Relaxed structures from a DFT study of an O vacancy near the interface of HfO2/SiO2 on Si(001)

They can include metastable forms and reference structures, such as a clean host or a free molecule. Learned potentials proposed many of the starting structures, and made any amorphous part.

A periodic cell (H4Hf33O129Si122), relaxed in r2SCAN:
288
Lattice="10.8885 0 0 0 10.8885 0 1.0762 -0.3654 37.9438" pbc="T T T"
O 2.86 2.656 0.134
O 8.321 8.043 0.195
Si 4.034 3.786 0.287
Si 9.461 9.203 0.264
Si 1.588 1.67 0.401
Si 1.998 6.979 0.363
Si 4.101 9.317 0.426
Si 7.197 6.906 0.489
Si 7.505 1.731 0.557
Si 9.175 3.507 0.605
Si 0.236 8.071 1.543
Si 2.813 10.868 1.611
Si 5.668 2.703 1.655
Si 3.017 5.388 1.714
Si 5.628 8.117 1.748
Si 8.47 10.835 1.71
Si 0.096 2.686 1.849
Si 8.296 5.311 1.794
Si 4.262 1.296 2.978
Si 9.776 6.713 2.999
Si 1.523 9.452 3.003
Si 1.555 4.076 3.071
Si 4.336 6.719 3.13
Si 7.028 9.492 3.052
Si 9.776 1.215 3.191
Si 6.922 4.023 3.164
Si 8.342 2.62 4.447
Si 2.917 2.651 4.382
Si 0.203 5.401 4.443
Si 2.904 8.101 4.389
Si 8.392 8.079 4.378
Si 5.616 10.827 4.39
Si 5.636 5.379 4.545
Si 0.242 10.752 4.5
Si 1.596 1.282 5.803
Si 6.973 1.27 5.788
Si 4.241 3.986 5.811
Si 9.729 3.999 5.787
Si 7.049 6.745 5.826
Si 1.559 6.753 5.788
Si 4.276 9.447 5.774
Si 9.721 9.408 5.805
Si 5.622 2.625 7.148
Si 2.897 5.374 7.144
Si 8.342 10.785 7.131
Si 0.202 2.635 7.155
Si 8.39 5.349 7.184
Si 5.645 8.098 7.165
Si 11.08 8.064 7.169
Si 2.935 10.8 7.173
Si 4.307 1.26 8.537
Si 9.7 1.256 8.493
Si 1.559 4.02 8.517
Si 6.986 3.974 8.508
Si 4.271 6.707 8.515
Si 1.547 9.423 8.519
Si 7.011 9.452 8.542
Si 9.746 6.712 8.559
Si 2.951 2.661 9.844
Si 5.666 -0.084 9.926
Si 8.318 2.585 9.87
Si 5.636 5.338 9.87
Si 11.111 5.361 9.922
Si 2.914 8.068 9.887
Si 8.357 8.069 9.902
Si 11.031 10.757 9.855
Si 1.556 1.261 11.085
Si 9.668 3.982 11.171
Si 6.975 6.699 11.241
Si 4.308 9.403 11.241
Si 4.332 3.964 11.273
Si 1.593 6.721 11.315
Si 9.686 9.421 11.31
Si 7.01 1.246 11.353
Si 2.93 -0.037 12.447
Si 11.033 2.558 12.399
Si 3.016 5.348 12.635
Si 8.331 5.333 12.574
Si 5.689 2.654 12.733
Si 5.632 8.021 12.663
Si 11.062 8.069 12.671
Si 8.279 10.69 12.764
Si 1.486 3.946 13.68
Si 1.572 9.568 13.833
Si 4.254 1.22 13.943
Si 9.735 1.262 13.886
Si 9.618 6.705 13.984
Si 7.06 4.059 14.121
Si 4.445 6.567 14.136
Si 6.894 9.291 14.221
Si 2.588 2.44 15.031
Si 10.931 5.12 15.062
Si 0.459 0.212 15.178
Si 8.773 2.88 15.221
O 3.504 7.35 15.245
Si 5.055 10.36 15.323
Si 7.945 7.502 15.517
Si 3.094 8.913 15.47
Si 6.151 5.748 15.568
O 1.541 1.347 15.659
O 9.899 3.988 15.708
H 0.856 5.774 16.108
O 3.091 3.321 16.297
O 8.298 2.1 16.58
O 10.946 10.376 16.594
H 5.446 -0.01 16.667
O 2.313 8.95 16.908
O 8.603 7.84 17.016
Si 1.02 9.594 17.653
O 6.715 3.723 17.795
Si 5.593 4.893 17.832
Si 2.753 3.543 17.858
Si 8.003 2.771 18.026
O 10.103 5.95 18.032
O 1.234 4.142 18.067
Si 9.643 7.491 18.228
O 4.05 4.474 18.254
O 10.962 8.431 18.257
O 9.403 3.466 18.508
O 2.836 2.12 18.628
Si 10.64 4.545 18.665
O 1.657 10.562 18.776
O 7.424 1.679 19.049
O 6.082 5.755 19.142
Si 2.079 1.033 19.557
O 8.894 7.715 19.679
O 0.664 1.707 20.003
O 6.771 10.157 19.971
O 10.823 4.795 20.242
O 9.251 0.432 20.301
Si 7.626 0.637 20.255
Si 6.423 5.324 20.68
O 2.977 0.692 20.851
Si 10.436 1.224 21.043
O 7.861 4.66 20.995
Si 9.178 8.062 21.242
O 5.287 4.307 21.296
Hf 6.028 8.903 21.289
O 6.397 6.767 21.448
O 10.344 9.049 21.54
O 3.239 5.853 21.614
O 7.223 1.209 21.701
Hf 9.73 4.572 21.805
O 4.172 8.318 21.863
O 9.985 2.531 21.955
O 2.905 3.226 22.121
Si 3.918 4.471 22.124
O 9.346 6.671 22.118
O 1.562 7.813 22.084
O 7.854 8.653 22.09
O 11.053 0.387 22.289
Si 3.016 7.28 22.328
O 5.394 10.37 22.558
Hf 3.184 1.125 22.769
O 11.307 4.903 23.124
Hf 0.694 9.33 23.072
Hf 7.566 6.701 23.317
O 2.589 10.048 23.256
Hf 6.604 0.898 23.559
O 4.941 2.036 23.578
O 1.608 1.909 23.686
O 3.861 4.699 23.787
O 6.47 5.067 23.784
Hf 10.445 1.625 23.946
O 8.862 4.921 23.931
O 8.419 2.041 24.048
O 3.332 7.292 24.007
O 5.871 7.672 24.023
Hf 1.872 3.915 24.134
Hf 4.433 9.265 24.093
O 11.463 7.905 24.605
O 10.649 -0.216 24.697
Hf 10.427 6.109 24.7
O 8.715 7.506 24.777
O 6.231 10.189 24.88
O 3.732 0.403 25.039
Hf 7.508 3.672 24.997
Hf 5.041 5.983 24.96
O 11.02 3.149 25.233
O 1.382 5.555 25.436
O 6.583 1.715 25.563
Hf 4.553 2.25 25.725
O 2.733 3.088 25.859
O 5.589 4.07 25.899
Hf 2.152 7.385 25.97
O 3.717 8.834 25.999
O 6.705 6.311 26.303
O 3.754 6.085 26.475
O 8.613 9.819 26.507
O 9.8 6.051 26.585
Hf 6.824 -0.206 26.751
O 1.469 0.836 26.816
Hf 8.298 7.629 26.772
O 1.276 9.171 26.843
Hf 10.529 10.482 26.754
O 7.998 3.801 26.893
Hf 3.025 10.523 26.889
O 9.936 1.513 27.002
Hf 0.945 2.774 27.121
O 4.695 0.92 27.346
O 6.506 8.85 27.546
Hf 6.509 4.951 27.871
O 1.942 6.956 28.041
O 9.963 7.981 28.021
O 7.28 1.163 28.186
O 10.396 3.958 28.182
O 2.25 3.832 28.289
Hf 8.883 2.537 28.361
O 4.914 3.682 28.414
Hf 3.365 5.525 28.46
O 8.021 6.203 28.531
Hf 9.955 5.895 28.733
O 5.217 6.42 28.821
O 2.77 9.763 28.846
O 10.627 10.381 28.84
Hf 0.826 8.552 28.956
Hf 5.606 1.912 29.191
O 0.931 1.908 29.327
O 7.301 3.501 29.391
Hf 5.764 8.356 29.374
O 5.413 10.509 29.644
O 3.734 1.538 29.882
O 11.075 6.966 30.095
Hf 2.365 3.006 30.172
O 9.284 1.914 30.253
O 2.911 5.147 30.351
O 7.372 8.209 30.36
Hf 3.61 10.391 30.504
Hf 10.904 0.525 30.559
O 9.537 4.689 30.733
O 4.404 8.496 30.875
O 0.911 9.39 30.864
O 5.855 2.525 31.228
Hf 7.932 3.269 31.38
O 1.944 0.879 31.584
O 1.063 3.718 31.629
Si 10.581 4.524 31.947
Si 7.708 8.421 31.926
O 3.51 3.41 32.044
O 7.072 4.947 32.067
Hf 11.162 7.893 32.124
O 9.884 0.112 32.248
O 2.393 7.239 32.244
O 9.171 7.863 32.186
O 7.462 9.973 32.282
Hf 2.517 5.21 32.433
Si 4.83 2.62 32.499
O 7.815 1.726 32.61
O 11.236 5.839 32.606
O 3.206 9.856 32.684
O 6.504 7.61 32.756
Si 8.412 0.263 32.895
O 4.251 1.137 32.863
O 4.723 5.965 32.922
Si 2.739 0.493 32.973
Hf 4.051 7.973 32.95
O 9.774 3.602 33.053
Si 6.372 5.956 33.083
O 5.43 3.321 33.845
O 11.182 8.718 33.93
O 1.913 0.782 34.294
O 2.441 5.195 34.394
O 8.269 0.065 34.517
O 7.173 5.838 34.5
Si 9.983 3.434 34.716
O 3.411 7.612 34.807
O 11.507 2.881 35.069
O 8.79 2.501 35.243
O 9.246 7.452 35.241
O 3.482 2.523 35.327
O 9.63 4.905 35.274
Si 1.949 1.945 35.435
Si 5.109 2.78 35.368
Si 2.44 6.439 35.424
Si 10.746 8.119 35.356
Si 7.814 1.23 35.539
O 6.2 1.554 35.495
Si 8.473 6.045 35.467
O 11.819 6.961 35.71
O 5.435 3.762 36.632
O 10.797 9.182 36.616
O 1.854 1.235 36.891
O 2.857 5.85 36.885
O 8.153 0.753 37.037
O 7.85 5.955 36.965
H 10.732 3.565 37.218
H 5.835 9.526 37.164
O 4.098 7.817 37.888

A periodic cell (H4Hf33O129Si122), relaxed in HSE06:
288
Lattice="10.8885 0 0 0 10.8885 0 1.0762 -0.3654 37.9438" pbc="T T T"
O 2.853 2.723 0.164
O 8.315 8.113 0.216
Si 4.032 3.844 0.294
Si 9.461 9.262 0.267
Si 1.594 1.725 0.426
Si 2.002 7.05 0.376
Si 4.097 9.39 0.428
Si 7.197 6.972 0.499
Si 7.505 1.794 0.581
Si 9.17 3.57 0.623
Si 0.238 8.143 1.547
Si 2.822 0.051 1.625
Si 8.48 0.013 1.716
Si 5.668 2.776 1.664
Si 3.024 5.46 1.717
Si 5.627 8.193 1.744
Si 8.3 5.384 1.802
Si 0.097 2.759 1.855
Si 4.264 1.377 2.983
Si 9.777 6.792 2.998
Si 1.521 9.53 3.001
Si 7.027 9.57 3.046
Si 1.554 4.158 3.067
Si 4.336 6.802 3.127
Si 9.778 1.292 3.193
Si 6.919 4.105 3.162
Si 5.621 0.024 4.382
Si 2.918 2.739 4.374
Si 8.343 2.705 4.435
Si 0.205 5.487 4.436
Si 2.905 8.188 4.382
Si 8.393 8.163 4.366
Si 5.638 5.469 4.535
Si 0.249 10.836 4.493
Si 1.596 1.374 5.787
Si 6.972 1.363 5.774
Si 4.24 4.083 5.794
Si 9.725 4.09 5.771
Si 1.557 6.846 5.774
Si 7.048 6.838 5.809
Si 4.274 9.543 5.761
Si 9.722 9.497 5.787
Si 8.351 -0.004 7.101
Si 0.203 2.729 7.13
Si 5.626 2.732 7.125
Si 2.899 5.473 7.122
Si 5.647 8.194 7.138
Si 2.941 0.019 7.157
Si 8.386 5.447 7.162
Si 11.081 8.161 7.151
Si 4.304 1.388 8.514
Si 9.701 1.357 8.465
Si 1.556 4.12 8.484
Si 6.985 4.078 8.488
Si 4.272 6.81 8.485
Si 9.739 6.812 8.531
Si 1.55 9.53 8.489
Si 7.015 9.556 8.498
Si 11.037 -0.022 9.822
Si 8.329 2.694 9.839
Si 2.948 2.792 9.83
Si 5.629 5.444 9.843
Si 2.921 8.179 9.848
Si 5.685 0.043 9.861
Si 11.104 5.455 9.877
Si 8.353 8.18 9.863
Si 1.55 1.383 11.054
Si 9.679 4.082 11.148
Si 1.573 6.828 11.245
Si 6.966 6.817 11.195
Si 4.329 9.546 11.16
Si 7.01 1.366 11.305
Si 4.308 4.113 11.272
Si 9.682 9.537 11.26
Si 2.953 0.086 12.377
Si 11.049 2.669 12.399
Si 8.332 5.449 12.513
Si 2.983 5.53 12.625
Si 5.643 8.192 12.584
Si 11.063 8.174 12.592
Si 8.299 -0.062 12.704
Si 5.672 2.76 12.676
Si 1.512 4.059 13.684
Si 1.647 9.614 13.724
Si 4.264 1.312 13.906
Si 9.762 1.341 13.88
Si 9.644 6.801 13.919
Si 7.03 4.184 14.03
Si 4.298 6.94 14.071
Si 6.95 9.423 14.146
Si 2.608 2.525 15.024
Si 10.906 5.196 15.04
Si 0.534 0.222 15.11
Si 8.724 2.976 15.163
Si 3.238 8.781 15.216
Si 5.065 10.397 15.221
Si 6.099 6.002 15.296
Si 7.984 7.622 15.423
O 1.547 1.413 15.578
O 9.847 4.077 15.656
H 0.8 5.84 16.116
O 3.074 3.343 16.349
O 8.194 2.182 16.491
O 11.123 10.298 16.501
H 5.363 -0.055 16.614
O 2.405 8.681 16.664
O 5.436 5.678 16.771
O 8.623 7.84 16.959
Si 1.182 9.404 17.482
O 6.548 3.607 17.843
Si 2.651 3.428 17.905
Si 7.899 2.726 17.985
O 10.054 5.895 18.003
O 1.13 4.026 18.065
Si 5.43 4.745 18.081
O 11.051 8.308 18.1
Si 9.672 7.459 18.156
O 9.281 3.447 18.474
O 3.913 4.295 18.486
O 2.717 1.956 18.559
Si 10.546 4.484 18.64
O 1.863 10.317 18.64
O 7.445 1.538 18.96
O 6.007 5.584 19.331
Si 2.058 0.809 19.48
O 8.97 7.718 19.626
O 0.579 1.358 19.886
O 6.691 10.09 19.97
Si 7.547 0.569 20.237
O 10.742 4.715 20.215
O 9.148 0.3 20.407
O 2.925 0.596 20.822
Si 6.404 5.188 20.844
Si 10.404 1.067 21.041
O 7.839 4.528 21.122
Si 9.198 7.986 21.213
Hf 6.017 8.807 21.292
O 5.285 4.164 21.448
O 6.388 6.663 21.538
O 7.093 1.216 21.636
O 10.369 8.944 21.574
O 3.263 5.773 21.669
Hf 9.736 4.481 21.831
O 10.04 2.43 21.911
O 4.173 8.239 21.877
O 7.865 8.569 22.044
O 9.327 6.584 22.076
O 1.577 7.723 22.132
O 2.856 3.163 22.161
Si 3.892 4.382 22.2
O 11.05 0.288 22.31
Si 3.034 7.204 22.367
O 5.431 10.264 22.569
Hf 3.134 1.05 22.739
Hf 0.706 9.245 23.103
O 11.291 4.826 23.156
Hf 7.588 6.649 23.344
O 2.602 9.978 23.262
Hf 6.587 0.859 23.521
O 4.888 1.934 23.56
O 1.594 1.83 23.709
O 6.479 5.019 23.834
Hf 10.444 1.552 23.943
O 3.844 4.609 23.853
O 8.414 1.993 24.009
O 8.865 4.881 23.96
O 3.358 7.225 24.039
O 5.888 7.62 24.064
Hf 4.452 9.209 24.125
Hf 1.848 3.838 24.181
O 11.477 7.841 24.644
Hf 10.433 6.05 24.736
O 10.648 10.619 24.722
O 8.741 7.459 24.794
O 6.227 10.168 24.89
Hf 7.506 3.618 25.021
Hf 5.048 5.927 24.997
O 3.718 0.332 25.07
O 11.013 3.068 25.256
O 6.574 1.689 25.52
O 1.381 5.494 25.462
Hf 4.537 2.193 25.695
O 2.717 3.015 25.893
O 5.587 4.014 25.936
Hf 2.163 7.328 26.009
O 3.713 8.783 26.023
O 6.706 6.276 26.334
O 3.759 6.038 26.511
O 8.616 9.779 26.522
O 9.797 6.009 26.613
Hf 6.833 -0.234 26.752
Hf 8.307 7.592 26.791
Hf 10.536 10.44 26.782
O 1.463 0.782 26.857
O 7.989 3.763 26.916
O 1.284 9.129 26.87
Hf 3.026 10.479 26.911
O 9.935 1.466 27.044
Hf 0.941 2.719 27.163
O 4.693 0.914 27.346
O 6.51 8.838 27.565
Hf 6.515 4.928 27.904
O 9.976 7.943 28.028
O 1.947 6.912 28.066
O 7.262 1.15 28.18
O 10.389 3.921 28.205
O 2.244 3.795 28.321
Hf 8.876 2.505 28.383
O 4.911 3.698 28.482
Hf 3.383 5.478 28.496
O 8.03 6.181 28.553
Hf 9.963 5.865 28.751
O 5.22 6.412 28.848
O 2.778 9.724 28.875
O 10.63 10.338 28.864
Hf 0.837 8.519 28.975
Hf 5.595 1.891 29.203
O 0.926 1.877 29.361
O 7.302 3.472 29.413
Hf 5.77 8.35 29.394
O 5.404 10.499 29.652
O 3.731 1.519 29.901
O 11.072 6.943 30.113
Hf 2.358 2.982 30.205
O 9.27 1.874 30.269
O 2.893 5.117 30.378
O 7.379 8.229 30.38
Hf 3.608 10.379 30.527
Hf 10.895 0.492 30.581
O 9.548 4.649 30.766
O 4.42 8.498 30.903
O 0.908 9.366 30.882
O 5.859 2.496 31.249
Hf 7.931 3.246 31.402
O 1.944 0.854 31.607
O 1.071 3.693 31.672
Si 7.72 8.415 31.945
Si 10.591 4.5 31.98
O 3.519 3.398 32.061
O 7.077 4.924 32.096
Hf 11.168 7.87 32.141
O 9.18 7.851 32.193
O 9.887 0.101 32.278
O 2.408 7.221 32.262
O 7.475 9.957 32.333
Si 4.832 2.601 32.516
Hf 2.526 5.196 32.463
O 7.827 1.713 32.637
O 11.251 5.82 32.618
O 3.212 9.847 32.703
O 6.518 7.594 32.762
Si 8.422 0.254 32.933
O 4.247 1.125 32.881
Si 2.74 0.48 32.997
O 4.74 5.962 32.953
Hf 4.064 7.964 32.965
O 9.789 3.598 33.096
Si 6.388 5.946 33.103
O 5.429 3.305 33.858
O 11.185 8.713 33.937
O 1.92 0.786 34.317
O 2.448 5.219 34.423
O 7.192 5.845 34.517
O 8.275 0.075 34.556
Si 9.994 3.44 34.754
O 3.425 7.631 34.822
O 11.516 2.884 35.104
O 3.489 2.52 35.346
O 8.802 2.506 35.272
O 9.632 4.908 35.309
O 9.264 7.458 35.257
Si 5.113 2.784 35.385
Si 2.453 6.469 35.443
Si 10.756 8.137 35.37
O 6.208 1.568 35.522
Si 1.958 1.946 35.459
Si 8.485 6.059 35.488
Si 7.82 1.245 35.569
O 11.836 6.993 35.734
O 5.434 3.782 36.634
O 10.8 9.213 36.616
O 1.87 1.249 36.917
O 2.873 5.903 36.909
O 7.857 6.001 36.983
O 8.15 0.792 37.073
H 10.72 3.622 37.233
H 5.819 9.598 37.161
O 4.086 7.897 37.903

A periodic cell (H4Hf33O129Si122, charge -2), relaxed in HSE06:
288
Lattice="10.8885 0 0 0 10.8885 0 1.0762 -0.3654 37.9438" pbc="T T T"
O 2.847 2.714 0.127
O 8.309 8.104 0.178
Si 4.023 3.837 0.299
Si 9.453 9.255 0.269
Si 1.591 1.718 0.428
Si 1.994 7.045 0.38
Si 4.087 9.38 0.426
Si 7.192 6.97 0.501
Si 7.496 1.787 0.587
Si 9.159 3.561 0.622
Si 0.229 8.135 1.544
Si 2.813 0.04 1.623
Si 8.469 0.003 1.714
Si 5.657 2.765 1.662
Si 3.011 5.451 1.716
Si 5.618 8.186 1.741
Si 8.291 5.378 1.798
Si 0.09 2.751 1.85
Si 4.253 1.367 2.982
Si 9.768 6.785 2.996
Si 1.51 9.52 3.001
Si 7.016 9.562 3.045
Si 1.542 4.149 3.067
Si 4.326 6.792 3.123
Si 9.768 1.282 3.189
Si 6.908 4.096 3.157
Si 5.611 0.015 4.381
Si 2.906 2.729 4.372
Si 8.33 2.696 4.432
Si 0.195 5.48 4.435
Si 2.894 8.177 4.381
Si 8.385 8.156 4.362
Si 5.622 5.455 4.53
Si 0.233 10.824 4.491
Si 1.583 1.362 5.778
Si 6.958 1.356 5.775
Si 4.226 4.071 5.796
Si 9.712 4.082 5.767
Si 1.546 6.836 5.776
Si 7.037 6.827 5.791
Si 4.265 9.532 5.757
Si 9.707 9.49 5.792
Si 2.927 0.01 7.147
Si 8.334 -0.01 7.109
Si 5.609 2.718 7.131
Si 11.079 2.715 7.12
Si 8.366 5.442 7.149
Si 2.884 5.459 7.127
Si 5.645 8.179 7.124
Si 11.067 8.151 7.152
Si 4.283 1.369 8.518
Si 9.689 1.358 8.466
Si 1.534 4.099 8.482
Si 6.972 4.075 8.482
Si 4.277 6.798 8.471
Si 9.711 6.803 8.522
Si 1.542 9.524 8.481
Si 6.996 9.54 8.497
Si 11.026 -0.029 9.812
Si 8.318 2.706 9.84
Si 2.926 2.773 9.837
Si 5.62 5.433 9.846
Si 2.932 8.173 9.82
Si 5.656 0.014 9.863
Si 11.063 5.431 9.857
Si 8.341 8.175 9.866
Si 1.521 1.371 11.072
Si 9.642 4.098 11.186
Si 1.57 6.805 11.159
Si 6.951 6.813 11.199
Si 4.312 9.516 11.188
Si 6.999 1.352 11.268
Si 4.293 4.093 11.27
Si 9.685 9.536 11.256
Si 2.91 0.051 12.401
Si 11.003 2.651 12.419
Si 11.099 8.136 12.519
Si 2.942 5.529 12.578
Si 8.305 5.489 12.57
Si 5.633 8.157 12.614
Si 8.272 -0.062 12.68
Si 5.679 2.74 12.656
Si 1.487 4.058 13.663
Si 1.594 9.573 13.752
Si 4.258 1.29 13.884
Si 9.72 1.321 13.914
Si 9.649 6.914 13.909
Si 6.924 4.238 14.034
Si 4.283 6.842 14.051
Si 7.023 9.356 14.143
Si 2.566 2.485 14.993
Si 10.868 5.237 14.982
Si 8.66 3.035 15.104
Si 0.435 0.119 15.182
Si 3.277 8.731 15.151
Si 5.101 10.344 15.15
Si 6.091 6.087 15.377
Si 9.063 8.738 15.355
O 1.484 1.382 15.491
O 9.801 4.122 15.613
H 0.786 5.817 16.084
O 3.035 3.281 16.349
O 8.141 2.271 16.475
H 5.329 -0.103 16.561
O 5.255 5.519 16.749
O 2.549 8.659 16.676
O 11.338 10.385 16.727
O 8.962 8.109 16.966
Si 1.392 9.378 17.56
Si 2.624 3.384 17.891
Si 7.889 2.757 17.976
O 6.497 3.57 18.014
O 10.109 5.95 18.021
O 1.107 3.98 18.076
Si 5.347 4.705 18.093
Si 9.863 7.548 18.165
O 11.313 8.27 18.258
O 9.257 3.504 18.485
O 2.717 1.915 18.56
O 3.85 4.231 18.563
Si 10.545 4.511 18.607
O 2.112 10.215 18.772
O 7.561 1.508 18.944
O 5.92 5.604 19.338
Si 2.14 0.763 19.5
O 9.094 7.762 19.64
O 0.623 1.244 19.882
O 6.72 10.101 19.981
Si 7.587 0.576 20.233
O 10.749 4.718 20.206
O 9.168 0.262 20.496
Si 6.383 5.19 20.816
O 2.995 0.654 20.875
Si 10.454 1.036 21.046
O 7.833 4.563 21.134
Si 9.238 7.989 21.222
Hf 6.038 8.796 21.254
O 5.295 4.157 21.474
O 6.369 6.655 21.545
O 7.098 1.243 21.623
O 3.278 5.787 21.691
O 10.355 8.969 21.689
Hf 9.747 4.476 21.792
O 10.085 2.418 21.902
O 4.196 8.257 21.934
O 7.867 8.536 22.027
O 9.363 6.581 22.093
O 2.845 3.19 22.203
Si 3.903 4.392 22.213
O 1.593 7.739 22.161
O 11.129 0.306 22.336
Si 3.048 7.215 22.387
O 5.496 10.244 22.568
Hf 3.142 1.07 22.771
Hf 0.738 9.266 23.143
O 11.291 4.822 23.16
Hf 7.598 6.626 23.312
O 2.644 9.989 23.293
Hf 6.606 0.87 23.496
O 4.907 1.942 23.566
O 1.608 1.851 23.756
Hf 10.464 1.572 23.932
O 3.862 4.617 23.872
O 6.487 5.011 23.854
O 8.431 2.003 24.005
O 8.871 4.881 23.972
O 3.369 7.224 24.062
O 5.91 7.607 24.085
Hf 4.493 9.199 24.108
Hf 1.86 3.858 24.186
Hf 10.44 6.06 24.718
O 11.485 7.857 24.672
O 10.659 10.642 24.736
O 8.738 7.455 24.785
O 6.24 10.179 24.894
Hf 7.528 3.623 25.025
Hf 5.065 5.933 25.008
O 3.731 0.363 25.094
O 11.016 3.083 25.271
O 6.593 1.697 25.523
O 1.387 5.511 25.464
Hf 4.555 2.207 25.7
O 2.734 3.032 25.909
O 5.609 4.025 25.966
Hf 2.179 7.34 26.011
O 3.729 8.798 26.022
O 6.713 6.291 26.357
O 3.77 6.044 26.522
O 8.632 9.784 26.522
O 9.803 6.02 26.605
Hf 6.854 -0.216 26.743
Hf 8.32 7.595 26.775
Hf 10.551 10.449 26.785
O 1.477 0.791 26.869
O 8.005 3.771 26.927
O 1.304 9.143 26.879
Hf 3.048 10.492 26.908
O 9.947 1.472 27.058
Hf 0.955 2.729 27.158
O 4.713 0.932 27.36
O 6.515 8.862 27.567
Hf 6.527 4.933 27.909
O 9.995 7.952 28.021
O 1.961 6.923 28.073
O 7.277 1.16 28.187
O 10.404 3.931 28.207
O 2.25 3.808 28.328
Hf 8.891 2.516 28.388
O 4.918 3.713 28.501
Hf 3.396 5.487 28.5
O 8.047 6.185 28.557
Hf 9.977 5.877 28.74
O 5.231 6.425 28.857
O 2.796 9.733 28.882
O 10.64 10.344 28.871
Hf 0.85 8.527 28.977
Hf 5.607 1.897 29.206
O 0.933 1.885 29.369
O 7.311 3.475 29.42
Hf 5.775 8.363 29.389
O 5.418 10.518 29.669
O 3.737 1.529 29.902
O 11.081 6.951 30.111
Hf 2.367 2.992 30.205
O 9.282 1.883 30.276
O 2.901 5.126 30.383
O 7.384 8.235 30.373
Hf 3.619 10.391 30.534
Hf 10.904 0.499 30.584
O 9.554 4.655 30.764
O 4.429 8.509 30.904
O 0.916 9.371 30.886
O 5.863 2.504 31.253
Hf 7.94 3.252 31.406
O 1.952 0.856 31.608
O 1.075 3.697 31.671
Si 7.725 8.417 31.939
Si 10.594 4.504 31.978
O 3.522 3.401 32.062
O 7.08 4.932 32.088
Hf 11.173 7.876 32.143
O 9.183 7.851 32.183
O 9.891 0.104 32.278
O 2.411 7.227 32.259
O 7.481 9.959 32.326
Si 4.836 2.607 32.519
Hf 2.528 5.2 32.464
O 7.829 1.712 32.628
O 11.254 5.823 32.616
O 3.217 9.85 32.707
O 6.523 7.598 32.757
Si 8.425 0.255 32.932
O 4.253 1.126 32.873
O 4.744 5.966 32.946
Si 2.744 0.483 33
Hf 4.067 7.966 32.967
O 9.787 3.6 33.089
Si 6.391 5.95 33.099
O 5.431 3.311 33.858
O 11.178 8.723 33.931
O 1.917 0.786 34.312
O 2.455 5.222 34.418
O 8.271 0.075 34.55
O 7.193 5.846 34.51
Si 9.992 3.439 34.754
O 3.426 7.631 34.814
O 11.515 2.884 35.086
O 9.262 7.457 35.236
O 3.485 2.522 35.323
O 8.794 2.505 35.252
O 9.63 4.91 35.295
Si 5.11 2.786 35.389
Si 2.452 6.469 35.446
Si 10.751 8.141 35.368
O 6.203 1.565 35.506
Si 1.956 1.945 35.46
Si 8.483 6.061 35.49
Si 7.815 1.244 35.57
O 11.831 6.99 35.705
O 5.431 3.783 36.629
O 10.799 9.211 36.609
O 1.866 1.245 36.907
O 2.862 5.9 36.903
O 7.85 6 36.974
O 8.149 0.792 37.064
H 10.693 3.598 37.219
H 5.803 9.586 37.153
O 4.08 7.885 37.882
